Relaxed structures: amorphous Si66B34 at 2.258 g/cm³

A learned potential made each cell by melting and quenching, and DFT then relaxed it at 0 K.

A cell of the glass, at a fixed density (34 B and 66 Si atoms), relaxed in r2SCAN+rVV10:
100
Lattice="11.777 0 0 0 11.777 0 0 0 11.777" pbc="T T T"
Si 2.626 4.093 0.077
Si 5.516 7.593 0.057
Si 0.253 7.348 0.531
Si 3.26 1.905 0.565
Si 7.554 0.046 1.124
Si 9.704 7.595 1.136
Si 5.451 1.916 1.651
Si 7.1 3.667 1.726
Si 10.743 3.695 1.661
Si 7.054 8.436 1.69
Si 3.582 10.691 1.958
Si 3.423 5.012 2.089
Si 0.009 0.438 2.224
Si 8.635 1.868 2.242
Si 4.703 6.969 2.156
B 7.252 10.323 2.325
Si 9.459 5.564 2.417
Si 2.321 0.788 2.469
Si 1.237 7.804 2.656
Si 5.632 11.516 2.784
B 7.486 5.33 2.853
B 6.573 6.867 2.905
B 10.753 2.015 3.111
Si 3.337 8.682 3.065
Si 9.943 8.644 3.342
Si 4.495 3.309 3.35
Si 1.53 5.5 3.403
Si 0.144 9.871 3.418
B 9.244 1.719 4.149
Si 8.127 9.874 4.061
B 8.414 5.165 4.416
B 6.87 5.931 4.379
Si 3.335 1.625 4.494
Si 10.067 6.626 4.59
Si 6.755 8.013 4.707
B 10.704 2.303 4.944
Si 5.275 4.824 4.944
Si 5.383 0.239 5.128
B 3.506 9.06 5.071
Si 3.214 5.815 5.158
Si 8.867 0.019 5.273
Si 8.768 3.356 5.303
B 1.567 4.748 5.294
B 8.167 6.6 5.431
Si 0.931 11.04 5.542
Si 0.175 8.766 5.658
B 5.051 8.509 5.781
Si 1.909 2.865 5.946
B 4.57 10.291 5.894
Si 11.6 5.431 5.985
B 3.534 7.551 5.999
B 11.271 0.597 6.147
B 10.654 3.61 6.223
B 2.175 8.737 6.197
B 2.805 10.358 6.179
B 7.158 0.933 6.279
B 11.743 2.217 6.434
B 7.392 2.649 6.731
Si 5.719 3.741 6.924
B 10.064 11.574 7.165
Si 8.114 7.329 7.312
B 5.332 9.435 7.264
B 8.198 11.589 7.275
B 4.726 7.735 7.39
Si 10.838 9.73 7.546
B 3.975 10.587 7.565
Si 3.597 2.64 7.698
B 11.052 3.098 7.846
Si 2.562 7.59 7.839
B 2.498 9.642 7.805
Si 7.28 9.729 7.794
B 11.096 1.23 7.923
B 7.662 1.346 7.964
Si 8.998 3.043 8.003
Si 0.204 6.476 8.129
Si 6.08 6.402 8.222
B 9.308 0.817 8.428
B 4.071 9.009 8.494
Si 4.304 0.551 8.629
Si 10.004 7.818 8.645
Si 0.898 10.093 8.933
Si 4.965 4.475 9.091
Si 0.329 4.383 9.228
Si 2.692 4.039 9.483
Si 0.582 0.554 9.559
Si 6.367 1.215 9.604
B 6.134 3.142 10.055
Si 7.101 9.935 10.189
Si 2.795 0.621 10.407
Si 4.764 9.216 10.375
Si 9.26 0.562 10.526
Si 7.058 6.384 10.53
Si 8.682 8.101 10.695
B 7.365 0.021 10.93
Si 7.463 4.121 11.138
Si 0.806 9.428 11.185
Si 3.037 10.322 11.502
Si 11.304 11.514 11.61
Si 9.329 2.776 11.734
Si 0.388 4.836 11.758

A cell of the glass, at a fixed density (34 B and 66 Si atoms), relaxed in r2SCAN+rVV10:
100
Lattice="11.777 0 0 0 11.777 0 0 0 11.777" pbc="T T T"
Si 8.571 7.818 0.098
Si 10.652 3.133 0.283
Si 2.28 8.175 0.285
B 7.074 2.007 0.444
Si 2.161 1.666 0.516
Si 4.949 11.33 0.647
Si 0.068 8.75 0.7
B 5.733 3.086 0.772
Si 7.956 5.694 1.116
B 0.44 2.352 1.372
Si 5.294 7.634 1.731
Si 11.61 0.426 1.836
Si 9.27 3.964 1.939
Si 2.775 5.132 1.998
Si 8.458 9.369 1.983
Si 6.166 9.844 1.984
Si 3.373 0.411 2.127
Si 8.009 1.875 2.224
Si 3.07 7.504 2.376
Si 9.391 11.641 2.405
Si 4.843 3.875 2.52
Si 0.889 3.728 2.875
Si 6.718 6.275 2.993
Si 11.547 8.927 3.378
Si 1.5 11.532 3.405
Si 4.401 1.871 3.613
Si 10.609 4.756 3.666
Si 6.672 1.407 4.041
Si 8.242 7.712 4.012
B 5.901 4.799 4.103
Si 2.178 8.859 4.101
Si 6.044 10.841 4.138
Si 10.491 7.036 4.485
Si 9.822 10.537 4.49
Si 1.442 2.872 5.045
B 6.932 3.826 4.992
Si 3.898 10.319 5.124
B 1.753 0.753 5.201
B 3.312 1.789 5.279
Si 4.292 5.105 5.312
Si 9.175 4.038 5.426
B 7.691 2.447 5.53
Si 2.845 6.992 5.515
Si 7.706 10.247 5.703
B 3.222 3.47 5.911
B 3.041 0.103 6.029
Si 10.431 0.539 5.978
Si 7.02 8.061 6.119
Si 4.67 8.369 6.133
B 0.429 1.427 6.182
B 9.152 2.082 6.391
Si 6.133 2.963 6.837
B 4.193 2.335 6.855
B 0.277 3.047 6.902
B 1.755 4.035 6.908
Si 10.792 6.731 6.893
B 1.549 0.224 6.985
B 10.358 3.471 7.09
B 9.465 5.136 7.116
Si 1.323 6.003 7.424
B 3.626 0.649 7.533
Si 11.659 10.703 7.518
B 7.829 1.738 7.75
B 3.288 3.665 7.665
Si 7.394 11.483 7.706
Si 4.569 5.263 7.809
B 0.74 1.552 7.938
Si 3.521 7.395 8.018
B 9.51 2.262 8.076
B 6.447 4.557 8.098
B 7.99 5.358 8.173
Si 7.114 7.08 8.297
Si 5.14 11.342 8.414
B 3.562 2.109 8.511
B 1.844 3.009 8.521
Si 10.51 8.629 8.484
Si 10.775 0.802 8.667
B 2.169 1.131 8.736
B 6.693 2.798 8.779
Si 9.532 4.262 8.949
Si 8.545 9.928 9.23
B 8.303 2.611 9.309
Si 4.607 9.191 9.278
B 7.453 4.217 9.512
Si 1.429 4.773 9.629
Si 5.267 1.658 9.65
B 6.011 7.843 9.857
B 7.45 8.551 10.305
Si 1.933 0.067 10.526
Si 9.76 11.517 10.531
Si 11.063 5.011 10.567
Si 10.652 7.44 10.83
Si 8.771 1.834 11.087
Si 3.429 10.066 11.087
Si 6.613 4.621 11.341
Si 5.182 6.554 11.26
Si 2.836 5.87 11.367
Si 4.059 2.804 11.474
Si 11.759 10.957 11.624
B 5.558 1.407 11.721

A cell of the glass, at a fixed density (34 B and 66 Si atoms), relaxed in r2SCAN+rVV10:
100
Lattice="11.777 0 0 0 11.777 0 0 0 11.777" pbc="T T T"
Si 10.865 1.358 0.047
B 6.076 3.919 0.097
Si 0.589 8.374 0.309
Si 8.645 8.486 0.32
B 5.713 10.806 0.338
B 9.12 11.73 0.423
Si 6.383 8.806 0.453
B 5.195 7.026 0.619
B 2.63 8.416 0.568
B 2.896 10.112 0.646
B 6.153 5.584 0.685
Si 1.119 11.149 0.804
Si 9.467 3.085 0.886
B 9.612 10.142 0.892
B 0.899 1.304 1.116
Si 7.108 2.51 1.066
B 1.391 2.884 1.115
Si 11.322 6.479 1.225
B 11.317 9.978 1.161
B 4.219 10.993 1.295
B 3.72 7.316 1.504
B 2.393 1.81 1.736
B 5.529 9.941 1.95
Si 9.25 7.102 2.072
B 3.638 9.174 2.059
B 8.891 11.222 2.105
B 5.166 8.18 2.159
Si 7.381 5.713 2.418
B 10.253 10.216 2.54
Si 3.825 0.744 2.62
Si 2.32 3.626 2.74
Si 3.027 5.801 2.758
Si 5.987 1.636 3
Si 6.951 11.098 2.972
Si 9.783 2.935 3.213
Si 0.704 6.022 3.239
Si 10.083 0.525 3.529
Si 5.929 7.045 3.705
Si 10.172 8.58 3.688
Si 2.655 9.311 3.89
Si 7.992 4.2 4.164
Si 11.284 4.348 4.425
Si 0.622 8.112 4.357
Si 0.521 0.757 4.484
Si 4.452 5.357 4.569
Si 2.667 11.576 4.575
Si 5.865 3.299 4.72
Si 1.356 3.011 4.956
Si 7.05 10.851 5.255
Si 9.262 11.549 5.61
Si 9.504 5.32 5.714
Si 9.174 7.724 5.658
Si 6.882 7.674 5.752
Si 3.6 8.567 5.973
Si 5.67 9.538 6.551
B 2.677 0.041 6.67
Si 3.815 6.305 6.678
Si 0.428 8.609 6.672
Si 10.087 9.611 6.736
Si 0.789 0.772 6.79
Si 5.654 2.397 6.906
Si 1.791 3.284 7.372
Si 6.012 6.253 7.49
Si 2.286 9.924 7.458
Si 9.212 0.8 7.745
Si 3.526 1.593 7.714
Si 6.876 0.671 7.894
B 0.072 2.243 7.919
B 10.228 2.534 7.885
Si 9.218 4.297 7.865
Si 6.815 4.104 8.145
Si 2.181 5.54 8.258
B 9.818 10.792 8.434
Si 0.394 7.179 8.622
Si 6.147 10.304 8.726
Si 8.387 9.579 8.806
Si 10.199 5.907 9.37
B 1.237 10.287 9.436
B 2.403 9.205 9.518
Si 6.372 6.859 9.716
Si 11.067 10.28 9.815
Si 6.314 1.582 9.913
Si 0.371 2.113 9.909
Si 8.614 7.568 9.917
B 0.64 8.699 10.014
Si 3.959 1.125 10.133
B 6.199 3.593 10.077
Si 1.641 0.195 10.368
Si 2.893 5.381 10.564
B 5.214 9.793 10.562
B 6.401 5.096 10.699
B 5.105 8.004 10.801
B 3.533 9.005 10.764
Si 4.3 3.474 10.898
Si 1.018 3.981 11.25
B 4.17 10.965 11.322
Si 10.663 4.861 11.491
B 3.652 7.197 11.498
B 10.611 11.022 11.607
Si 7.212 0.434 11.737

A cell of the glass, at a fixed density (34 B and 66 Si atoms), relaxed in r2SCAN+rVV10:
100
Lattice="11.777 0 0 0 11.777 0 0 0 11.777" pbc="T T T"
B 7.925 2.678 0.307
B 7.398 4.542 0.303
B 4.694 1.654 0.424
B 9.716 2.495 0.501
Si 9.096 6.099 0.457
Si 6.697 1.063 0.625
Si 1.418 7.869 0.581
Si 1.242 0.644 0.694
Si 10.822 4.311 0.752
Si 1.352 3.905 0.928
B 8.845 10.004 0.902
Si 6.872 9.294 1.004
Si 5.605 5.175 1.111
Si 4.556 10.253 1.088
B 3.899 0.397 1.268
Si 10.594 0.936 1.627
Si 8.697 3.878 1.774
Si 4.696 3.105 1.905
B 10.083 10.654 1.937
Si 6.149 7.294 2.102
B 2.612 0.546 2.283
Si 2.489 3.003 2.831
Si 4.601 8.87 2.924
Si 6.953 0.346 2.974
Si 0.811 7.732 2.961
Si 11.757 1.97 3.464
Si 11.342 9.742 3.458
B 1.858 0.976 3.676
Si 6.063 2.403 3.728
Si 9.074 1.153 3.837
Si 8.205 3.447 3.979
Si 11.096 6.244 4.241
Si 7.057 7.223 4.227
Si 6.119 10.201 4.245
Si 2.908 8.099 4.398
Si 8.738 5.693 4.709
B 1.018 10.565 4.741
B 0.726 0.467 4.841
Si 11.741 4.038 4.799
Si 2.244 3.719 5.017
B 7.575 8.997 5.184
Si 9.628 9.487 5.185
Si 4.944 6.58 5.261
B 2.298 9.655 5.601
Si 4.174 10.598 5.714
Si 9.825 0.126 5.913
Si 5.353 2.562 5.941
Si 1.977 1.582 6.013
Si 4.114 4.536 6.101
B 11.721 0.962 6.41
Si 10.789 7.467 6.378
Si 11.19 3.033 6.826
Si 4.016 0.835 6.934
B 7.281 8.964 6.898
Si 8.982 6.143 7.036
Si 5.818 7.326 7.322
Si 7.146 2.606 7.419
Si 5.301 9.612 7.472
Si 8.15 0.478 7.624
Si 2.259 8.971 7.667
Si 10.387 9.774 7.675
Si 9.153 3.896 7.753
B 11.38 11.738 7.816
B 7.177 10.487 7.945
B 7.868 7.579 8.022
Si 3.238 4.656 8.297
B 8.423 9.275 8.259
Si 0.91 4.057 8.368
Si 3.722 7.153 8.501
Si 0.227 8.019 8.495
B 5.798 10.471 9.166
Si 4.41 0.223 9.253
B 11.378 0.567 9.378
Si 6.081 3.106 9.462
B 7.459 10.055 9.619
Si 2.658 10.39 9.623
Si 9.377 0.74 9.698
Si 0.101 5.813 9.675
Si 6.825 6.667 9.658
B 8.047 8.375 9.746
B 9.126 3.973 9.771
B 4.175 3.702 9.888
Si 0.336 2.43 9.997
B 4.667 7.341 10.3
B 4.741 1.923 10.358
B 7.605 3.582 10.615
B 10.134 5.143 10.64
B 8.144 5.249 10.571
Si 6.09 8.892 10.604
Si 0.6 11.074 10.585
B 8.975 2.461 10.664
B 10.463 3.35 10.768
Si 11.6 8.855 10.874
Si 4.171 5.453 11.039
B 3.374 2.445 11.113
Si 8.098 11.211 11.179
Si 3.428 8.856 11.305
Si 1.835 5.797 11.429
Si 9.328 8.478 11.414
B 1.731 2.359 11.482

A cell of the glass, at a fixed density (34 B and 66 Si atoms), relaxed in r2SCAN+rVV10:
100
Lattice="11.777 0 0 0 11.777 0 0 0 11.777" pbc="T T T"
Si 3.054 1.406 0.08
B 4.264 6.834 0.085
Si 1.61 3.252 0.226
B 6.378 4.934 0.476
B 1.341 6.62 0.52
Si 0.67 10.689 0.666
Si 6.139 6.985 0.831
B 2.91 7.674 0.847
B 2.952 5.927 0.898
Si 7.768 8.646 0.989
B 10.119 6.164 1.213
Si 10.904 2.512 1.35
B 7.765 1.351 1.421
B 10.749 7.784 1.59
B 5.679 3.953 1.684
B 0.119 6.425 1.709
Si 4.725 10.399 1.865
B 9.071 7.476 1.982
Si 4.148 0.919 2.107
B 6.691 5.259 2.095
B 9.077 1.92 2.159
Si 6.172 2.112 2.437
Si 11.16 4.643 2.419
Si 3.212 4.84 2.646
Si 8.64 5.524 2.638
Si 3.497 8.524 2.588
Si 6.903 10.092 2.653
B 0.587 10.97 2.672
Si 0.569 1.207 2.999
Si 5.288 7.033 3.037
Si 8.581 11.711 2.986
B 5.214 5.005 3.122
B 10.05 8.42 3.096
Si 2.638 2.395 3.185
Si 0.24 7.587 3.36
Si 10.524 10.377 3.425
Si 1.676 9.508 3.615
B 8.665 7.413 3.738
Si 9.007 1.88 4.193
Si 6.869 8.291 4.152
B 8.972 5.799 4.616
Si 11.574 4.24 4.818
Si 2.018 5.212 4.841
Si 6.889 2.58 4.936
Si 10.301 7.346 4.941
Si 11.213 1.924 4.983
Si 5.178 4.29 4.992
Si 3.106 3.173 5.371
Si 11.22 10.218 5.749
B 10.001 5.177 5.832
Si 1.648 9.296 5.94
Si 7.842 4.917 5.979
Si 5.975 8.213 6.318
Si 1.894 6.995 6.499
Si 5.827 5.868 6.635
Si 11.364 0.448 6.865
Si 10.109 8.562 6.863
Si 6.585 1.654 7.148
B 10.968 4.833 7.169
Si 7.897 9.042 7.323
Si 2.55 2.384 7.521
B 9.216 4.615 7.502
Si 11.532 6.786 7.525
Si 4.89 9.724 7.878
Si 6.879 11.142 7.902
Si 8.476 2.756 8.08
Si 2.457 9.977 8.077
Si 1.511 0.392 8.243
Si 0.504 3.582 8.198
Si 4.737 2.598 8.45
B 2.448 6.91 8.538
Si 9.953 1.063 8.636
Si 5.459 4.822 8.675
B 0.804 7.009 9.22
Si 8.904 5.85 9.255
Si 1.743 5.19 9.398
Si 7.892 7.981 9.383
B 1.818 8.413 9.362
B 11.308 2.351 9.558
Si 4.136 6.49 9.604
Si 5.554 8.375 9.68
Si 8.255 11.478 9.83
B 0.632 1.146 10.036
Si 7.09 4.729 10.376
Si 8.402 2.84 10.462
B 0.606 7.898 10.631
Si 5.018 2.161 10.77
B 0.535 6.134 10.782
Si 8.879 9.447 10.871
B 10.343 3.245 10.967
Si 10.444 5.34 11.093
B 0.048 2.364 11.189
B 1.325 0.428 11.325
Si 7.112 1.106 11.322
B 3.827 5.212 11.328
B 1.972 5.13 11.445
Si 2.083 9.12 11.417
Si 4.398 9.058 11.624
B 5 3.995 11.698
Si 11.034 8.976 11.715

A cell of the glass, at a fixed density (34 B and 66 Si atoms), relaxed in r2SCAN+rVV10:
100
Lattice="11.777 0 0 0 11.777 0 0 0 11.777" pbc="T T T"
Si 0.438 11.713 0.006
B 3.027 9.968 0.207
B 3.492 11.686 0.549
Si 8.128 2.687 0.675
Si 5.937 1.725 0.952
Si 5.044 10.382 1.029
Si 8.465 9.259 1.203
Si 0.55 4.116 1.349
Si 9.309 5.38 1.287
B 2.034 9.251 1.331
Si 4.896 3.932 1.448
B 0.409 10.188 1.407
Si 2.53 7.305 1.639
Si 0.687 1.74 1.7
Si 7.601 7.064 1.679
Si 10.735 8.855 1.711
Si 2.669 4.538 2.192
Si 2.62 0.445 2.296
B 10.811 5.065 2.537
B 1.655 10.404 2.608
Si 6.904 0.709 2.927
Si 7.9 2.868 3.038
B 2.631 9.004 3.053
B 11.754 10.249 3.104
Si 8.434 10.691 3.115
Si 11.007 7.029 3.166
Si 6.163 4.454 3.387
B 6.637 6.523 3.435
Si 11.171 1.79 3.697
Si 1.441 7.402 3.76
Si 9.858 3.744 3.88
B 1.186 9.441 3.996
Si 3.902 0.888 4.215
Si 10.513 11.374 4.207
Si 4.276 9.072 4.3
Si 2.503 3.955 4.443
B 5.297 7.336 4.374
Si 5.629 11.144 4.458
Si 4.633 3.11 4.754
Si 8.401 6.483 4.766
B 9.935 7.831 4.801
B 6.791 7.593 4.945
Si 8.174 9.03 4.854
Si 0.972 2.329 5.312
Si 2.272 6.041 5.404
B 3.979 7.124 5.53
Si 2.185 0.303 5.707
B 10.129 9.226 5.764
Si 1.601 9.647 5.912
Si 8.696 4.533 6.002
B 5.707 6.716 5.961
Si 6.307 4.794 6.219
B 3.481 8.877 6.239
B 10.427 10.879 6.212
B 10.759 7.858 6.501
Si 6.453 11.131 6.678
B 11.536 9.494 6.866
Si 8.603 10.199 7.001
Si 4.591 2.654 7.065
Si 0.876 5.876 7.328
B 3.658 7.506 7.26
Si 0.602 3.509 7.363
Si 4.94 9.525 7.553
B 10.871 6.719 7.675
Si 5.736 7.349 7.924
Si 11.476 11.312 7.915
Si 1.974 0.264 8.003
Si 9.238 5.635 8.046
Si 2.528 2.526 8.137
Si 5.912 1.067 8.219
Si 5.051 4.657 8.209
B 2.329 6.895 8.28
B 3.903 6.267 8.424
Si 11.132 8.427 8.72
Si 7.661 7.041 9.236
Si 8.851 9.125 9.176
Si 11.334 2.935 9.416
B 4.448 10.16 9.388
Si 7.349 2.383 9.527
Si 1.575 8.319 9.529
B 3.134 11.349 9.489
Si 9.208 3.924 9.638
B 4.867 0.085 9.747
Si 10.799 0.648 9.998
Si 2.331 6.148 10.169
B 2.823 9.778 10.219
Si 5.391 3.72 10.268
Si 3.193 2.711 10.384
B 5.76 10.61 10.713
B 3.535 0.762 10.773
Si 1.233 4.062 10.821
Si 8.617 0.891 10.918
Si 7.811 10.421 10.91
Si 4.513 8.903 11.033
B 2.311 11.294 11.071
Si 7.211 5.896 11.379
B 5.065 0.312 11.539
B 8.649 4.444 11.49
B 5.394 5.147 11.694
Si 4.103 6.654 11.667
